Relaxed structures from a DFT study of Ni(cyclo[CCHCHCHCH]) adsorbed on Al/Ni-terminated NiAl(110) precovered with 3.2 I per nm²

They can include metastable forms and reference structures, such as a clean host or a free molecule. Learned potentials proposed many of the starting structures, and made any amorphous part.

A slab (Al32C5H4I3Ni33), relaxed in rev-vdW-DF2 with the first 32 atoms held:
77
Lattice="9.9787 0 0 -3.3262 9.408 0 0 0 22.5" pbc="T T F"
Ni 0 0 6
Al 2.495 0 6
Ni 4.989 0 6
Al 7.484 0 6
Al -0.832 2.352 6
Ni 1.663 2.352 6
Al 4.158 2.352 6
Ni 6.652 2.352 6
Ni -1.663 4.704 6
Al 0.832 4.704 6
Ni 3.326 4.704 6
Al 5.821 4.704 6
Al -2.495 7.056 6
Ni 0 7.056 6
Al 2.495 7.056 6
Ni 4.989 7.056 6
Al 0.832 1.176 8.037
Ni 3.326 1.176 8.037
Al 5.821 1.176 8.037
Ni 8.316 1.176 8.037
Ni 0 3.528 8.037
Al 2.495 3.528 8.037
Ni 4.989 3.528 8.037
Al 7.484 3.528 8.037
Al -0.832 5.88 8.037
Ni 1.663 5.88 8.037
Al 4.158 5.88 8.037
Ni 6.653 5.88 8.037
Ni -1.663 8.232 8.037
Al 0.832 8.232 8.037
Ni 3.326 8.232 8.037
Al 5.821 8.232 8.037
Al 7.486 0 10.041
Ni 6.645 2.344 10.049
Al -0.82 2.353 10.039
Ni 0.006 7.028 10.048
Al -2.482 7.053 10.021
Al 2.508 7.051 10.023
Ni 5.007 7.063 10.044
Ni -3.321 9.398 10.037
Ni 5.011 0.015 10.083
Al 4.157 2.343 10.118
Ni 1.697 2.354 10.148
Ni -1.654 4.705 10.068
Al 0.844 4.678 10.069
Ni 3.312 4.678 10.108
Al 5.822 4.694 10.052
Al -0.822 9.405 10.053
Ni 8.357 1.144 11.973
Ni -0.016 3.487 12.045
Al 7.464 3.574 12.047
Ni 1.685 5.906 11.995
Al 4.222 5.876 12.033
Ni 6.672 5.934 11.993
Ni -1.677 8.189 12.004
Al 0.803 8.223 12.014
Ni 3.334 8.223 12
Al 0.839 1.114 12.067
Ni 3.295 1.077 12.128
Al 5.88 1.16 12.116
Ni 5.006 3.566 12.076
Al -0.754 5.827 12.079
Al 5.788 8.267 12.073
Al 2.457 3.562 12.229
Ni 7.031 2.212 13.924
C 5.159 2.315 13.999
C 4.164 1.219 14.064
C 4.405 3.539 14.143
C 2.87 1.78 14.248
C 2.98 3.228 14.298
I -2.293 6.892 14.286
I 2.551 7.013 14.287
H 4.432 0.222 14.42
H 4.841 4.476 14.491
H 2.013 1.224 14.63
I -0.636 2.704 14.572
H 2.299 3.837 14.897

A slab (Al32C5H4I3Ni33), relaxed in rev-vdW-DF2 with the first 32 atoms held:
77
Lattice="9.9787 0 0 -3.3262 9.408 0 0 0 22.5" pbc="T T F"
Ni 0 0 6
Al 2.495 0 6
Ni 4.989 0 6
Al 7.484 0 6
Al -0.832 2.352 6
Ni 1.663 2.352 6
Al 4.158 2.352 6
Ni 6.652 2.352 6
Ni -1.663 4.704 6
Al 0.832 4.704 6
Ni 3.326 4.704 6
Al 5.821 4.704 6
Al -2.495 7.056 6
Ni 0 7.056 6
Al 2.495 7.056 6
Ni 4.989 7.056 6
Al 0.832 1.176 8.037
Ni 3.326 1.176 8.037
Al 5.821 1.176 8.037
Ni 8.316 1.176 8.037
Ni 0 3.528 8.037
Al 2.495 3.528 8.037
Ni 4.989 3.528 8.037
Al 7.484 3.528 8.037
Al -0.832 5.88 8.037
Ni 1.663 5.88 8.037
Al 4.158 5.88 8.037
Ni 6.653 5.88 8.037
Ni -1.663 8.232 8.037
Al 0.832 8.232 8.037
Ni 3.326 8.232 8.037
Al 5.821 8.232 8.037
Al 7.515 0.005 10.021
Al -0.823 2.345 10.011
Al 0.801 4.663 10.002
Ni 8.273 4.692 10.041
Al -2.49 7.069 10.044
Ni -0.006 7.099 10.037
Al 2.511 7.058 10.025
Ni 0.038 0.017 10.081
Al 2.527 0.013 10.085
Al 4.163 2.337 10.057
Ni 6.653 2.343 10.073
Ni 1.701 2.382 10.136
Al 5.779 4.7 10.063
Ni 5.006 7.038 10.058
Ni 1.665 9.4 10.082
Ni 3.296 4.654 10.155
Ni 1.552 5.867 11.82
Ni 3.389 8.255 11.947
Ni 8.386 1.186 11.987
Ni -0.049 3.485 11.966
Ni 4.966 3.495 12.006
Al -0.812 5.853 12.011
Ni 6.643 5.877 11.995
Ni -1.608 8.237 12.022
Al 5.926 1.09 12.088
Al 0.915 1.157 12.109
Ni 3.348 1.208 12.065
Al 7.42 3.563 12.068
Al 5.787 8.259 12.09
Al 4.142 5.909 12.166
Al 0.916 8.19 12.284
Al 2.424 3.628 12.495
Ni 2.493 6.834 13.736
C 2.472 4.74 14.23
I 4.606 1.966 14.304
I 8.972 2.459 14.265
I 7.446 7.055 14.274
H 4.689 5.064 14.614
H 0.32 5.231 14.691
C 3.661 5.393 14.771
C 1.373 5.455 14.848
C 1.863 6.477 15.723
C 3.284 6.451 15.662
H 3.968 7.082 16.226
H 1.255 7.134 16.342

A slab (Al32C5H4I3Ni33), relaxed in rev-vdW-DF2 with the first 32 atoms held:
77
Lattice="9.9787 0 0 -3.3262 9.408 0 0 0 22.5" pbc="T T F"
Ni 0 0 6
Al 2.495 0 6
Ni 4.989 0 6
Al 7.484 0 6
Al -0.832 2.352 6
Ni 1.663 2.352 6
Al 4.158 2.352 6
Ni 6.652 2.352 6
Ni -1.663 4.704 6
Al 0.832 4.704 6
Ni 3.326 4.704 6
Al 5.821 4.704 6
Al -2.495 7.056 6
Ni 0 7.056 6
Al 2.495 7.056 6
Ni 4.989 7.056 6
Al 0.832 1.176 8.037
Ni 3.326 1.176 8.037
Al 5.821 1.176 8.037
Ni 8.316 1.176 8.037
Ni 0 3.528 8.037
Al 2.495 3.528 8.037
Ni 4.989 3.528 8.037
Al 7.484 3.528 8.037
Al -0.832 5.88 8.037
Ni 1.663 5.88 8.037
Al 4.158 5.88 8.037
Ni 6.653 5.88 8.037
Ni -1.663 8.232 8.037
Al 0.832 8.232 8.037
Ni 3.326 8.232 8.037
Al 5.821 8.232 8.037
Ni 1.618 2.342 10.027
Al 4.135 2.343 10.02
Al 9.114 2.372 10.046
Al 2.516 7.043 10.032
Al -2.464 7.117 10.007
Ni 0.04 7.06 10.042
Al -0.853 9.393 10.037
Ni 1.676 9.392 10.017
Al 7.481 0.025 10.081
Ni 9.953 0.011 10.135
Ni 6.63 2.39 10.108
Al 0.814 4.688 10.057
Ni 3.307 4.684 10.116
Al 5.778 4.72 10.074
Ni 8.254 4.719 10.098
Ni 5.01 7.096 10.108
Ni 3.294 1.154 11.935
Ni 6.758 6.094 11.945
Ni 8.299 1.27 12.043
Ni -0.058 3.518 12.039
Al -0.757 5.882 12.023
Ni 1.697 5.854 11.999
Ni 3.311 8.197 11.999
Al 0.823 8.287 12.049
Al 5.81 1.115 12.083
Al 0.865 1.161 12.094
Ni 4.817 3.332 12.076
Al 2.384 3.493 12.139
Al 7.278 3.681 12.135
Al 4.245 5.814 12.092
Ni -1.586 8.215 12.118
Al 5.737 8.335 12.27
Ni 5.793 4.96 13.787
C 6.692 6.633 13.933
C -1.847 6.978 13.971
H -1.104 6.194 14.208
I 8.716 2.727 14.311
I 2.156 7.131 14.284
C 6.026 7.821 14.463
C -1.699 8.292 14.555
I 4.358 3.204 14.735
H 4.974 7.857 14.748
H -0.756 8.755 14.839
C -2.974 8.758 14.899
H 0.145 0.286 15.415
